Relaxed point defects in SnGeO2F4 (P-1)

Each is one defect in a periodic cell, named by the atoms that it adds and removes. Nearby atoms may have rearranged, and its site needn't be the most stable one. Unless it was free, the lattice is the bulk crystal's, which may come from another functional.

O in place of one Ge atom (F32Ge7O17Sn8, charge -2, atomic moments summing to 1.7 μB), loosely relaxed in r2SCAN:
64
Lattice="1.0482 -5.3736 8.1372 -4.2538 3.5289 8.154 -5.2304 -9.063 -0.0471" pbc="T T T"
Sn -2.586 -4.507 0.043
F -3.192 -6.71 2.436
F -0.66 -2.13 2.439
O -3.161 -2.608 2.928
O -5.631 -7.168 3.046
F -4.741 -4.767 3.55
F -2.162 -0.284 3.563
Sn -2.234 -7.219 4.168
F -1.973 -5.237 4.469
F -4.604 -9.835 4.635
O -1.056 -2.834 5.117
O -3.825 -7.383 5.197
F -6.229 -7.887 5.63
F -3.505 -3.296 5.597
Ge -4.571 -8.679 6.143
Ge -7.098 -4.146 6.064
Ge -1.816 -4.073 6.088
Ge -4.461 0.356 6.088
F -5.471 -5.102 6.385
F -0.124 -4.896 6.505
F -2.867 -0.541 6.452
F -2.846 -9.381 6.562
O -2.589 -5.424 6.909
O -5.376 -0.848 6.946
O -7.863 -5.397 7.043
O -5.36 -9.873 7.149
F -4.371 -7.453 7.646
F -6.943 -3 7.607
F -1.661 -3.015 7.628
F -4.322 1.499 7.653
Sn -4.194 -5.409 8.029
Sn -9.462 -5.546 8.086
F -4.24 -3.483 8.102
Sn -1.738 -0.975 8.267
F -1.553 -7.802 8.547
F -4.103 -12.455 8.613
F -6.774 -7.863 8.579
O -3.229 -10.076 9.122
O -0.513 -5.49 9.19
O -5.712 -5.522 9.257
O -3.297 -0.957 9.319
F -8.236 -5.934 9.733
F -2.983 -5.912 9.685
F -5.617 -10.493 9.841
F -5.891 -1.029 9.873
Ge -3.951 -11.286 10.143
Ge -6.564 -6.803 10.096
Ge -1.312 -6.737 10.13
O -4.58 -2.836 10.289
F -4.882 -7.663 10.532
F -2.093 -3.381 10.488
O -7.317 -7.988 11.128
O -4.63 -3.537 11.329
F -6.393 -5.628 11.715
F -3.587 -1.212 12.047
Sn -1.097 -3.599 12.123
Sn -3.679 -8.129 12.16
Sn -3.703 0.706 12.163
F -3.63 -6.108 12.622
F -6.197 -10.665 12.67
O -5.247 -8.282 13.249
O -2.64 -3.757 13.302
F -7.687 -8.647 13.842
F -5.139 -4.118 13.79

O in place of one Ge atom (F32Ge7O17Sn8, charge -4), loosely relaxed in r2SCAN:
64
Lattice="1.0482 -5.3736 8.1372 -4.2538 3.5289 8.154 -5.2304 -9.063 -0.0471" pbc="T T T"
Sn -0.005 -0.011 0.015
F -3.231 -6.73 2.35
F -0.7 -2.16 2.463
O -5.608 -7.17 3.029
O -3.17 -2.628 2.954
F -4.754 -4.763 3.543
F -2.136 -0.301 3.606
F -4.595 -9.917 4.623
F -2.032 -5.315 4.66
O -3.669 -7.49 5.074
O -1.056 -2.905 5.156
F -3.503 -3.325 5.495
F -6.142 -7.834 5.608
Ge -7.072 -4.164 6.108
Ge -1.881 -4.101 6.142
Ge -4.449 -8.612 6.206
F -2.889 -0.541 6.335
F -2.796 -9.452 6.598
F -5.5 -5.007 6.556
F -0.212 -4.968 6.571
O -5.43 -0.777 6.9
O -7.925 -5.397 7.041
O -5.352 -9.861 7.079
O -2.776 -5.211 7.184
F -4.293 -7.476 7.584
F -7.03 -2.998 7.625
F -4.469 -2.96 7.644
F -1.654 -2.963 7.644
F -4.335 1.523 7.649
Sn -1.733 -0.891 8.208
Sn -6.755 -1.01 8.267
F -6.718 -7.796 8.519
Sn -4.213 -4.711 8.472
F -4.157 -12.439 8.59
F -1.513 -7.827 8.601
O -3.189 -10.068 9.127
O -5.829 -5.534 9.243
O -0.532 -5.493 9.233
O -3.291 -0.802 9.161
F -5.573 -10.456 9.827
F -8.302 -5.97 9.76
F -2.984 -5.914 9.828
O -4.474 -3.367 9.971
F -5.853 -1.145 9.957
Ge -3.937 -11.277 10.134
Ge -6.583 -6.846 10.1
Ge -1.339 -6.742 10.164
F -4.891 -7.698 10.512
F -1.984 -3.354 10.493
O -7.358 -8.09 11.051
O -4.575 -3.836 11.286
F -6.422 -5.835 11.747
F -3.616 -1.241 12.036
Sn -6.276 -12.677 12.099
Sn -3.714 -8.121 12.153
Sn -6.341 -3.771 12.158
Sn -3.716 0.675 12.179
F -3.644 -6.11 12.612
F -6.139 -10.687 12.711
O -5.281 -8.288 13.242
O -2.59 -3.729 13.317
F -7.687 -8.695 13.833
F -5.081 -4.064 13.804
Ge -3.422 -4.976 14.204

O in place of one Ge atom (F32Ge7O17Sn8, charge +1, atomic moments summing to 0.9 μB), loosely relaxed in r2SCAN:
64
Lattice="1.0482 -5.3736 8.1372 -4.2538 3.5289 8.154 -5.2304 -9.063 -0.0471" pbc="T T T"
Sn -2.572 -4.516 0.046
Ge -4.899 -5.883 1.995
F -3.197 -6.749 2.349
F -0.688 -2.193 2.499
O -3.199 -2.66 2.909
O -5.584 -7.249 3.049
F -4.722 -4.859 3.553
F -2.197 -0.307 3.603
Sn -2.239 -7.25 4.095
Sn 0.41 -2.868 4.093
F -1.954 -5.335 4.42
F -4.563 -9.942 4.555
O -3.965 -7.45 4.933
O -1.211 -2.767 5.162
F -6.247 -7.977 5.635
F -3.607 -3.269 5.685
Ge -4.52 -8.698 6.099
Ge -4.517 0.343 6.119
Ge -1.9 -3.941 6.221
F -5.494 -5.054 6.388
F -2.809 -9.316 6.476
F -0.177 -4.686 6.606
F -2.887 -0.461 6.799
O -2.594 -5.363 6.938
O -5.375 -0.907 6.942
O -7.928 -5.391 7.012
O -5.265 -9.914 7.109
F -4.281 -7.402 7.472
F -7 -2.989 7.546
F -4.434 1.514 7.645
F -1.805 -2.805 7.774
Sn -4.214 -5.346 8.026
Sn 1.026 -5.386 8.113
F -4.256 -3.419 8.226
Sn -6.792 -9.881 8.287
F -6.572 -7.766 8.402
F -1.513 -7.819 8.574
F -4.123 -12.443 8.709
O -3.218 -10.008 9.11
O -5.737 -5.445 9.221
O -0.487 -5.478 9.293
F -8.243 -6.083 9.701
F -3.002 -5.92 9.679
F -5.726 -1.227 9.773
O -2.86 -0.161 9.77
F -5.568 -10.503 9.874
Ge -6.539 -6.783 9.982
Ge -1.356 -6.754 10.143
F -4.981 -7.664 10.525
F -1.929 -3.321 10.508
O -4.229 -2.816 10.515
O -7.451 -8.34 10.736
O -4.662 -3.807 11.116
F -6.507 -5.771 11.625
F -3.614 -1.232 12.117
Sn -3.691 -8.151 12.175
Sn -1.126 -3.668 12.227
F -6.174 -10.756 12.667
F -3.584 -6.147 12.671
O -5.35 -8.332 13.112
O -2.719 -3.785 13.316
F -5.209 -4.19 13.715
F -7.712 -8.611 13.754
Ge -6.078 -9.525 14.187

O in place of one Ge atom (F32Ge7O17Sn8, charge -1, atomic moments summing to 0.8 μB), loosely relaxed in r2SCAN:
64
Lattice="1.0482 -5.3736 8.1372 -4.2538 3.5289 8.154 -5.2304 -9.063 -0.0471" pbc="T T T"
Sn -2.603 -4.504 0.036
F -3.17 -6.721 2.43
F -0.674 -2.16 2.454
O -3.167 -2.62 2.936
O -5.632 -7.168 3.032
F -4.752 -4.777 3.545
F -2.171 -0.28 3.562
Sn -2.257 -7.201 4.169
F -1.963 -5.238 4.457
F -4.592 -9.806 4.597
O -3.841 -7.33 5.195
O -1.087 -2.8 5.158
F -6.225 -7.912 5.632
F -3.526 -3.299 5.624
Ge -4.539 -8.659 6.107
Ge -1.837 -4.067 6.092
Ge -4.46 0.358 6.094
F -5.473 -5.083 6.401
F -2.82 -9.361 6.529
F -0.146 -4.857 6.524
F -2.85 -0.537 6.546
O -2.591 -5.416 6.921
O -7.883 -5.395 7.036
O -5.36 -0.835 6.973
O -5.274 -9.912 7.086
F -4.384 -7.482 7.643
F -6.943 -2.994 7.604
F -4.327 1.507 7.642
F -1.721 -2.97 7.669
Sn -4.202 -5.44 8.029
Sn -9.475 -5.539 8.093
F -4.228 -3.501 8.178
Sn -1.63 -0.978 8.202
F -4.116 -12.443 8.613
F -6.795 -7.955 8.585
F -1.556 -7.815 8.558
O -3.238 -10.068 9.127
O -5.741 -5.561 9.227
O -0.521 -5.498 9.2
O -3.181 -0.883 9.373
F -8.241 -5.956 9.724
F -2.997 -5.916 9.691
F -5.634 -10.476 9.798
F -5.858 -1.092 9.839
Ge -3.948 -11.286 10.14
Ge -6.58 -6.82 10.101
Ge -1.321 -6.746 10.137
O -4.489 -2.851 10.288
F -4.913 -7.67 10.545
F -2.078 -3.325 10.479
O -7.367 -8.016 11.094
O -4.609 -3.551 11.285
F -6.384 -5.599 11.704
F -3.637 -1.186 12.043
Sn -1.086 -3.601 12.116
Sn -3.686 -8.142 12.162
Sn -3.729 0.731 12.21
F -6.207 -10.671 12.669
F -3.608 -6.126 12.655
O -5.265 -8.284 13.242
O -2.634 -3.779 13.291
F -5.137 -4.105 13.74
F -7.7 -8.634 13.847
Ge -6.06 -9.52 14.204

O in place of one Ge atom (F32Ge7O17Sn8, charge -3, atomic moments summing to 0.8 μB), loosely relaxed in r2SCAN:
64
Lattice="1.0482 -5.3736 8.1372 -4.2538 3.5289 8.154 -5.2304 -9.063 -0.0471" pbc="T T T"
Ge -4.984 -5.909 2.019
F -3.241 -6.714 2.425
F -0.682 -2.13 2.438
O -3.176 -2.601 2.919
O -5.639 -7.157 3.061
F -4.75 -4.747 3.563
F -2.176 -0.28 3.561
Sn -2.167 -7.192 4.157
F -2.014 -5.163 4.517
F -4.574 -9.852 4.663
O -1.018 -2.807 5.135
O -3.771 -7.391 5.183
F -6.198 -7.878 5.622
F -3.484 -3.244 5.555
Ge -7.097 -4.154 6.063
Ge -1.823 -4.038 6.089
Ge -4.463 0.367 6.112
Ge -4.52 -8.661 6.162
F -5.497 -5.136 6.358
F -2.865 -0.542 6.391
F -0.133 -4.892 6.511
F -2.817 -9.372 6.611
O -7.876 -5.397 7.043
O -2.608 -5.359 6.957
O -5.367 -0.863 6.953
O -5.342 -9.824 7.177
F -4.34 -7.38 7.638
F -6.99 -3.01 7.599
F -1.668 -2.984 7.619
F -4.31 1.507 7.679
F -4.371 -3.388 7.856
Sn -9.471 -5.536 8.088
Sn -4.222 -5.307 8.064
Sn -6.772 -1.02 8.261
Sn -1.744 -0.913 8.271
F -4.123 -12.447 8.614
F -6.734 -7.791 8.567
F -1.504 -7.833 8.579
O -3.194 -10.074 9.139
O -5.761 -5.5 9.232
O -0.523 -5.482 9.191
O -3.311 -0.863 9.241
F -8.268 -5.931 9.745
F -2.99 -5.901 9.69
F -5.581 -10.465 9.851
F -5.831 -1.176 9.929
Ge -6.579 -6.779 10.112
Ge -1.324 -6.728 10.129
O -4.59 -3.43 10.15
F -4.886 -7.629 10.536
F -2.067 -3.33 10.508
O -7.322 -8.021 11.096
O -4.606 -3.71 11.401
F -6.442 -5.686 11.698
F -3.645 -1.242 12.01
Sn -1.099 -3.595 12.143
Sn -3.703 0.674 12.133
Sn -3.692 -8.106 12.158
F -3.648 -6.097 12.628
F -6.221 -10.647 12.662
O -5.252 -8.279 13.253
O -2.618 -3.742 13.344
F -7.691 -8.675 13.816
F -5.099 -4.098 13.89

O in place of one Sn atom (F32Ge8O17Sn7, charge +2, atomic moments summing to 1.7 μB), loosely relaxed in r2SCAN:
64
Lattice="1.0482 -5.3736 8.1372 -4.2538 3.5289 8.154 -5.2304 -9.063 -0.0471" pbc="T T T"
Ge -2.402 -1.558 2.018
F -0.778 -2.163 2.255
F -3.386 -6.605 2.487
O -3.367 -2.824 2.762
O -5.84 -7.18 2.934
F -2.228 -0.315 3.348
F -4.995 -4.729 3.555
Sn -2.1 -7.207 4.058
Sn -2.153 1.709 4.069
F -2.175 -5.162 4.404
F -4.466 -9.969 4.693
O -1.286 -2.657 4.889
O -3.68 -7.41 5.162
F -6.14 -7.919 5.606
F -3.592 -3.196 5.637
Ge -1.885 -3.986 5.918
F -0.141 -4.584 5.972
Ge -4.463 -8.693 6.053
Ge -6.87 -4.106 6.212
Ge -4.454 0.468 6.194
F -5.191 -4.952 6.278
F -2.771 -0.436 6.489
F -2.772 -9.461 6.584
O -2.418 -5.318 6.934
O -5.28 -0.928 6.89
O -5.203 -9.803 7.18
F -1.661 -2.908 7.511
F -4.234 1.42 7.646
F -4.388 -7.386 7.674
F -6.736 -2.991 7.726
O -7.147 -5.382 7.759
Sn -4.042 -5.447 7.926
Sn -6.751 -0.934 8.108
Sn -1.648 -0.942 8.159
O 0.476 -5.256 8.392
F -1.467 -7.754 8.494
F -4.12 -3.538 8.545
F -3.968 -11.925 8.584
O -6.143 -5.54 8.599
F -6.857 -7.997 8.852
O -0.561 -5.301 9.046
O -3.269 -1.133 9.17
O -3.106 -9.801 9.282
F -2.921 -5.936 9.616
F -5.655 -10.359 9.805
F -5.685 -1.445 9.755
F -8.228 -6.087 10.039
Ge -4.009 -11.236 10.201
Ge -3.996 -2.374 10.164
F -5.087 -7.45 10.515
Ge -6.905 -7.097 10.475
F -2.323 -3.177 10.549
O -4.907 -3.675 10.921
O -7.42 -8.442 11.443
F -6.381 -5.749 11.665
F -3.886 -1.358 11.716
Sn -3.774 -8.047 12.18
F -3.537 -6.121 12.577
Sn -3.694 0.493 12.681
F -6.277 -10.798 13.154
O -5.349 -8.226 13.246
O -2.726 -3.771 13.175
F -5.133 -4.139 13.798
F -7.572 -8.925 14.253

O in place of one Sn atom (F32Ge8O17Sn7, charge -2, atomic moments summing to 1.7 μB), loosely relaxed in r2SCAN:
64
Lattice="1.0482 -5.3736 8.1372 -4.2538 3.5289 8.154 -5.2304 -9.063 -0.0471" pbc="T T T"
O -0.47 -0.233 0.455
Ge -2.409 -1.475 2.097
F -3.3 -6.699 2.437
F -0.694 -2.1 2.396
O -5.8 -7.135 2.937
O -3.189 -2.695 3.04
F -2.152 -0.216 3.438
F -4.877 -4.797 3.553
Sn -4.794 -2.832 4.123
F -4.616 -9.701 4.53
F -2.118 -5.193 4.488
O -1.135 -2.758 5.024
O -3.672 -7.33 5.121
F -6.144 -7.767 5.658
F -3.52 -3.277 5.7
Ge -4.454 -8.58 6.064
Ge -1.76 -4.08 6.054
Ge -4.471 0.366 6.148
F -0.208 -4.884 6.242
F -5.351 -5.024 6.447
F -2.786 -0.558 6.446
F -2.788 -9.406 6.484
O -5.236 -9.82 7.019
O -7.879 -5.494 6.985
O -5.349 -0.955 6.957
O -2.575 -5.285 7.082
F -4.248 -7.471 7.62
F -1.651 -2.889 7.591
F -4.175 1.252 7.631
F -6.936 -3.031 7.724
Sn -6.832 -9.951 8.084
Sn -4.216 -5.435 8.066
Sn -6.872 -1.034 8.118
F -4.16 -12.211 8.563
F -6.717 -7.961 8.644
F -4.137 -3.416 8.605
F -1.413 -7.852 8.651
O -0.567 -5.432 9.061
O -3.197 -1.04 9.19
O -3.094 -9.929 9.274
O -5.691 -5.6 9.261
F -5.629 -10.369 9.727
F -2.9 -5.935 9.72
F -5.631 -1.434 9.755
Ge -3.949 -11.297 10.048
F -8.112 -5.884 10.051
Ge -6.614 -6.79 10.191
Ge -3.968 -2.288 10.15
F -2.296 -3.123 10.53
F -4.899 -7.661 10.628
O -4.757 -3.531 11.097
O -7.33 -8.116 11.151
F -3.831 -1.149 11.679
F -6.265 -5.713 11.81
Sn -6.314 -12.574 12.183
Sn -8.932 -8.205 12.205
Sn -6.332 -3.684 12.193
F -6.353 -10.588 12.513
F -3.581 -6.209 12.694
O -2.702 -3.859 13.156
O -5.332 -8.329 13.345
F -5.122 -4.165 13.818
F -7.796 -8.598 13.862
Ge -6.162 -9.566 14.283

O in place of one Sn atom (F32Ge8O17Sn7, charge -4), loosely relaxed in r2SCAN:
64
Lattice="1.0482 -5.3736 8.1372 -4.2538 3.5289 8.154 -5.2304 -9.063 -0.0471" pbc="T T T"
Sn -2.624 -4.526 0.044
Ge -2.355 -1.265 2.213
F -0.66 -2.156 2.421
F -3.361 -6.792 2.527
O -3.159 -2.63 2.969
O -5.885 -6.998 3.233
F -4.853 -4.737 3.638
F -2.162 -0.199 3.674
Sn -4.71 -11.733 4.004
Sn -2.072 -7.206 4.113
F -2.211 -5.164 4.418
Sn -7.396 -6.806 4.463
F -4.574 -9.724 4.559
O -1.112 -2.736 5.073
O -3.661 -7.367 5.204
F -3.481 -3.231 5.657
F -6.118 -7.899 5.788
F -0.215 -4.972 5.944
Ge -1.749 -4.106 6.026
Ge -4.438 -8.643 6.117
Ge -4.462 0.33 6.213
O -7.534 -5.749 6.258
F -2.778 -0.679 6.422
F -2.773 -9.496 6.505
F -5.24 -4.797 6.541
O -2.557 -5.327 7.018
O -5.343 -0.994 7.02
O -5.18 -9.905 7.081
F -7.076 -3.15 7.613
F -1.617 -2.967 7.6
F -4.215 -7.517 7.677
F -3.95 1.136 7.679
Sn -4.146 -5.471 8.108
Sn -1.606 -0.946 8.116
O 0.169 -5.702 8.303
F -6.7 -8.015 8.623
F -1.46 -7.92 8.605
F -4.08 -3.458 8.647
F -4.196 -12.366 8.742
O -5.782 -5.612 9.121
O -3.187 -1.097 9.198
O -3.11 -10.055 9.337
O -0.681 -5.319 9.277
F -5.635 -10.408 9.713
F -3.102 -5.859 9.83
F -5.63 -1.544 9.753
F -8.192 -5.9 9.883
Ge -6.677 -6.754 10.118
Ge -4.013 -11.369 10.16
Ge -3.912 -2.353 10.192
F -4.929 -7.643 10.589
F -2.301 -3.1 10.679
O -7.355 -8.043 11.129
O -4.786 -3.556 11.122
F -3.898 -1.132 11.647
F -6.326 -5.677 11.741
F -6.515 -10.215 12.124
Sn -3.698 -8.132 12.189
F -3.655 -6.173 12.709
O -2.786 -3.923 13.158
O -5.285 -8.192 13.293
F -7.785 -8.664 13.864
F -5.159 -4.214 13.898
Ge -6.096 -9.467 14.136

O in place of one Sn atom (F32Ge8O17Sn7, charge +1, atomic moments summing to 2.6 μB), loosely relaxed in r2SCAN:
64
Lattice="1.0482 -5.3736 8.1372 -4.2538 3.5289 8.154 -5.2304 -9.063 -0.0471" pbc="T T T"
Ge -2.347 -1.533 2.099
F -3.358 -6.675 2.45
F -0.708 -2.144 2.383
O -3.258 -2.733 2.924
O -5.817 -7.079 2.961
F -2.207 -0.248 3.39
F -5.032 -4.685 3.507
Sn -2.125 -7.188 4.028
F -2.161 -5.143 4.407
Sn 0.55 -2.974 4.48
F -4.491 -9.911 4.622
O -1.286 -2.628 4.955
O -3.7 -7.369 5.135
F -6.151 -7.868 5.623
F -3.588 -3.238 5.678
Ge -1.867 -3.996 5.941
Ge -4.462 -8.667 6.032
F -0.127 -4.582 5.968
Ge -6.881 -4.074 6.229
Ge -4.486 0.431 6.155
F -5.211 -4.962 6.299
F -2.785 -9.399 6.514
F -2.814 -0.505 6.456
O -2.406 -5.344 6.947
O -5.361 -0.883 6.961
O -5.241 -9.831 7.077
F -1.678 -2.937 7.539
F -4.179 1.388 7.604
F -4.363 -7.411 7.652
F -6.736 -3.018 7.736
O -7.159 -5.376 7.786
Sn -4.038 -5.47 7.94
Sn -1.555 -9.838 8.144
Sn -1.649 -0.948 8.113
O 0.415 -5.412 8.342
F -4.138 -3.565 8.55
F -4.078 -12.226 8.591
F -1.398 -7.737 8.592
O -6.127 -5.598 8.602
F -6.835 -8.018 8.834
O -0.5 -5.32 9.149
O -3.261 -1.134 9.144
O -3.122 -9.893 9.24
F -2.938 -5.945 9.628
F -5.676 -10.397 9.712
F -5.662 -1.461 9.766
Ge -3.973 -11.241 10.049
F -8.224 -6.091 9.998
Ge -4.011 -2.35 10.154
Ge -6.881 -7.079 10.435
F -5.068 -7.433 10.505
F -2.329 -3.15 10.543
O -4.871 -3.659 10.96
O -7.402 -8.403 11.433
F -6.388 -5.734 11.635
F -3.87 -1.309 11.702
Sn -3.757 -8.087 12.175
Sn -1.094 -3.599 12.205
F -3.589 -6.134 12.653
F -6.322 -10.758 13.19
O -2.712 -3.785 13.17
O -5.324 -8.207 13.264
F -5.14 -4.118 13.774
F -7.573 -8.848 14.221

O in place of one Sn atom (F32Ge8O17Sn7, charge -1, atomic moments summing to 0.8 μB), loosely relaxed in r2SCAN:
64
Lattice="1.0482 -5.3736 8.1372 -4.2538 3.5289 8.154 -5.2304 -9.063 -0.0471" pbc="T T T"
Ge -2.431 -1.517 2.111
F -3.305 -6.689 2.44
F -0.709 -2.085 2.379
O -5.795 -7.137 2.929
O -3.181 -2.742 3.05
F -2.16 -0.239 3.422
F -4.917 -4.774 3.546
Sn -4.793 -2.797 4.11
F -4.593 -9.722 4.53
F -2.112 -5.194 4.495
O -1.116 -2.769 5.034
O -3.664 -7.338 5.128
F -6.131 -7.777 5.651
F -3.522 -3.287 5.691
Ge -4.444 -8.595 6.064
Ge -1.768 -4.09 6.053
Ge -4.472 0.385 6.161
F -0.214 -4.907 6.266
F -2.777 -9.43 6.477
F -5.395 -4.963 6.452
F -2.791 -0.522 6.471
O -5.229 -9.836 7.016
O -5.333 -0.953 6.97
O -7.802 -5.482 7.09
O -2.575 -5.297 7.094
F -4.253 -7.474 7.619
F -1.647 -2.906 7.586
F -4.249 1.319 7.637
F -6.931 -3.067 7.685
Sn -6.824 -9.969 8.084
Sn -4.209 -5.446 8.082
Sn -6.864 -1.03 8.114
F -4.126 -12.218 8.573
F -6.734 -7.979 8.64
F -1.421 -7.822 8.65
O 0.509 -5.507 8.562
F -4.126 -3.434 8.609
O -5.792 -5.602 9.136
O -0.594 -5.38 9.076
O -3.191 -1.053 9.193
O -3.086 -9.925 9.261
F -5.622 -10.376 9.732
F -2.905 -5.95 9.737
F -5.632 -1.449 9.749
F -8.167 -5.937 9.986
Ge -3.943 -11.282 10.055
Ge -6.635 -6.791 10.165
Ge -3.967 -2.295 10.153
F -4.895 -7.597 10.607
F -2.284 -3.119 10.553
O -4.752 -3.549 11.091
O -7.319 -8.117 11.157
F -6.29 -5.698 11.741
F -3.825 -1.161 11.686
Sn -6.299 -12.622 12.166
Sn -8.927 -8.218 12.198
Sn -6.331 -3.681 12.189
F -6.334 -10.622 12.68
F -3.544 -6.173 12.698
O -2.656 -3.796 13.231
O -5.34 -8.251 13.304
F -5.115 -4.185 13.802
F -7.771 -8.739 13.873
Ge -6.088 -9.508 14.249

O in place of one Sn atom (F32Ge8O17Sn7, charge -3, atomic moments summing to 0.8 μB), loosely relaxed in r2SCAN:
64
Lattice="1.0482 -5.3736 8.1372 -4.2538 3.5289 8.154 -5.2304 -9.063 -0.0471" pbc="T T T"
Sn -2.631 -4.554 0.036
Ge -2.374 -1.328 2.175
F -0.674 -2.157 2.416
F -3.367 -6.779 2.541
O -3.172 -2.664 2.966
O -5.898 -6.998 3.225
F -4.856 -4.738 3.625
F -2.173 -0.227 3.588
Sn -4.708 -11.729 4.009
Sn -2.077 -7.212 4.108
F -2.188 -5.18 4.447
Sn -7.395 -6.794 4.464
F -4.573 -9.727 4.568
O -1.118 -2.742 5.053
O -3.658 -7.364 5.209
F -3.486 -3.24 5.655
F -6.125 -7.9 5.774
Ge -1.766 -4.09 6.026
Ge -4.447 -8.638 6.118
F -0.225 -4.952 6.055
Ge -4.461 0.316 6.2
O -7.548 -5.753 6.261
F -2.784 -0.678 6.434
F -2.777 -9.477 6.521
F -5.253 -4.796 6.524
O -2.559 -5.309 7.046
O -5.351 -0.992 7.025
O -5.189 -9.899 7.082
F -7.079 -3.142 7.603
F -1.623 -2.948 7.593
F -4.231 -7.505 7.672
F -3.978 1.147 7.663
Sn -4.17 -5.463 8.094
Sn -1.607 -0.938 8.126
O 0.225 -5.696 8.353
F -6.705 -8.011 8.626
F -1.432 -7.914 8.632
F -4.067 -3.462 8.664
F -4.188 -12.366 8.756
O -5.777 -5.601 9.137
O -3.188 -1.087 9.208
O -3.105 -10.05 9.33
O -0.614 -5.341 9.268
F -5.63 -10.399 9.713
F -5.632 -1.548 9.743
F -3.034 -5.896 9.772
F -8.198 -5.915 9.86
Ge -6.676 -6.758 10.119
Ge -4.016 -11.357 10.17
Ge -3.916 -2.343 10.201
F -4.931 -7.62 10.592
F -2.303 -3.077 10.694
O -7.364 -8.044 11.125
O -4.788 -3.553 11.127
F -6.347 -5.673 11.73
F -3.903 -1.132 11.668
F -6.481 -10.188 12.138
Sn -3.706 -8.139 12.186
F -3.638 -6.191 12.714
O -2.776 -3.943 13.143
O -5.284 -8.178 13.293
F -7.787 -8.66 13.853
F -5.154 -4.216 13.884
Ge -6.096 -9.47 14.115

Ge in place of one F atom (F31Ge9O16Sn8, charge +1), loosely relaxed in r2SCAN:
64
Lattice="1.0482 -5.3736 8.1372 -4.2538 3.5289 8.154 -5.2304 -9.063 -0.0471" pbc="T T T"
F -3.292 -6.757 2.384
F -0.769 -2.164 2.526
Ge -2.878 -4.165 2.568
O -5.646 -7.094 3.001
O -3.299 -2.376 3.133
F -2.116 -0.173 3.625
F -4.48 -4.436 3.742
Sn -7.193 -7.254 4.112
F -4.608 -9.786 4.558
F -1.97 -5.332 4.663
O -1.093 -2.928 5.111
O -3.647 -7.41 5.167
F -6.055 -7.777 5.708
F -3.479 -3.252 5.798
Ge -4.353 -8.688 6.139
Ge -7.156 -4.262 6.105
Ge -1.824 -4.127 6.173
O -5.009 -1.145 6.234
F -2.691 -0.283 6.395
F -2.726 -9.534 6.495
F -5.428 -5.017 6.465
F -0.161 -4.981 6.531
O -7.889 -5.616 6.967
O -5.21 -9.918 7.053
O -2.597 -5.383 7.113
F -4.46 1.329 7.518
F -4.248 -7.544 7.67
F -6.986 -3.28 7.666
F -1.641 -2.956 7.666
Sn -6.393 -1.209 7.875
Sn -4.233 -5.518 8.104
Sn -1.658 -0.917 8.052
Sn -4.226 3.368 8.115
F -4.103 -12.459 8.476
F -6.745 -8.029 8.605
F -4.102 -3.495 8.606
F -1.583 -7.776 8.852
O -3.323 -1.122 9.083
O -5.799 -5.657 9.203
O -0.437 -5.393 9.261
O -3.156 -9.992 9.372
F -5.715 -10.547 9.661
F -8.251 -6.093 9.708
F -2.959 -5.759 9.769
Ge -4.051 -11.376 9.925
Ge -6.554 -6.914 10.171
Ge -1.337 -6.58 10.184
Ge -3.763 -2.421 10.182
F -2.179 -3.206 10.552
F -4.909 -7.65 10.708
O -4.891 -3.452 10.965
O -7.406 -8.161 11.067
F -3.747 -1.222 11.644
F -6.433 -5.751 11.706
F -3.653 -5.693 12.166
Sn -6.381 -3.753 12.157
Sn -3.72 0.81 12.254
F -6.123 -10.633 12.61
Sn -3.806 -7.749 12.582
O -2.616 -3.544 13.185
O -5.494 -8.292 13.303
F -7.834 -8.875 13.835
F -5.1 -4.178 13.755
Ge -3.376 -4.904 13.938

Ge in place of one F atom (F31Ge9O16Sn8, charge +3), loosely relaxed in r2SCAN:
64
Lattice="1.0482 -5.3736 8.1372 -4.2538 3.5289 8.154 -5.2304 -9.063 -0.0471" pbc="T T T"
Sn -5.223 -9.049 0.01
Ge -2.338 -1.335 2.039
F -3.324 -6.654 2.445
F -0.65 -2.157 2.427
O -3.095 -2.689 2.866
O -5.745 -7.218 3.008
F -4.884 -4.793 3.644
F -2.222 -0.317 3.625
Sn -4.679 -11.633 4.038
Sn -2.114 -7.237 4.027
Sn -2.104 1.68 4.104
F -4.593 -9.656 4.488
F -1.914 -5.238 4.569
O -1.017 -2.823 5.143
O -3.63 -7.344 5.22
O -5.969 -3.014 5.517
F -3.439 -3.158 5.611
F -6.141 -7.82 5.701
Ge -7.137 -4.324 5.994
Ge -4.451 -8.638 6.083
Ge -1.716 -4.113 6.1
Ge -4.491 0.408 6.119
F -5.467 -5.263 6.429
F -0.091 -4.926 6.503
F -2.763 -9.466 6.555
F -2.896 -0.498 6.57
O -5.245 -9.926 6.98
O -2.619 -5.296 7.038
O -7.869 -5.41 7.111
O -5.368 -0.889 7.127
Ge -4.886 -2.719 7.221
F -1.657 -2.986 7.629
F -4.247 -7.624 7.712
F -4.36 1.489 7.653
F -6.845 -2.866 7.832
Sn -6.793 -10.034 8.12
Sn -4.189 -5.648 8.064
Sn -1.733 -9.736 8.325
F -1.488 -7.762 8.529
F -4.067 -12.398 8.62
F -6.791 -8.029 8.62
O -3.306 -1.367 9.005
O -5.767 -5.609 9.162
O -0.545 -5.429 9.244
O -3.353 -9.939 9.303
F -5.722 -10.533 9.792
F -8.239 -5.986 9.766
F -3.001 -5.93 9.758
F -5.665 -1.313 9.837
Ge -6.597 -6.829 10.13
Ge -3.993 -11.316 10.185
Ge -3.941 -2.184 10.406
F -4.923 -7.688 10.602
F -2.322 -3.107 10.674
O -4.838 -3.555 10.959
O -7.343 -8.096 11.108
F -6.389 -5.708 11.675
F -3.695 -1.122 11.824
Sn -3.637 -8.176 12.065
F -6.249 -10.636 12.6
F -3.624 -6.222 12.791
O -2.668 -3.74 13.28
F -7.574 -8.66 13.772
F -5.105 -4.249 13.805
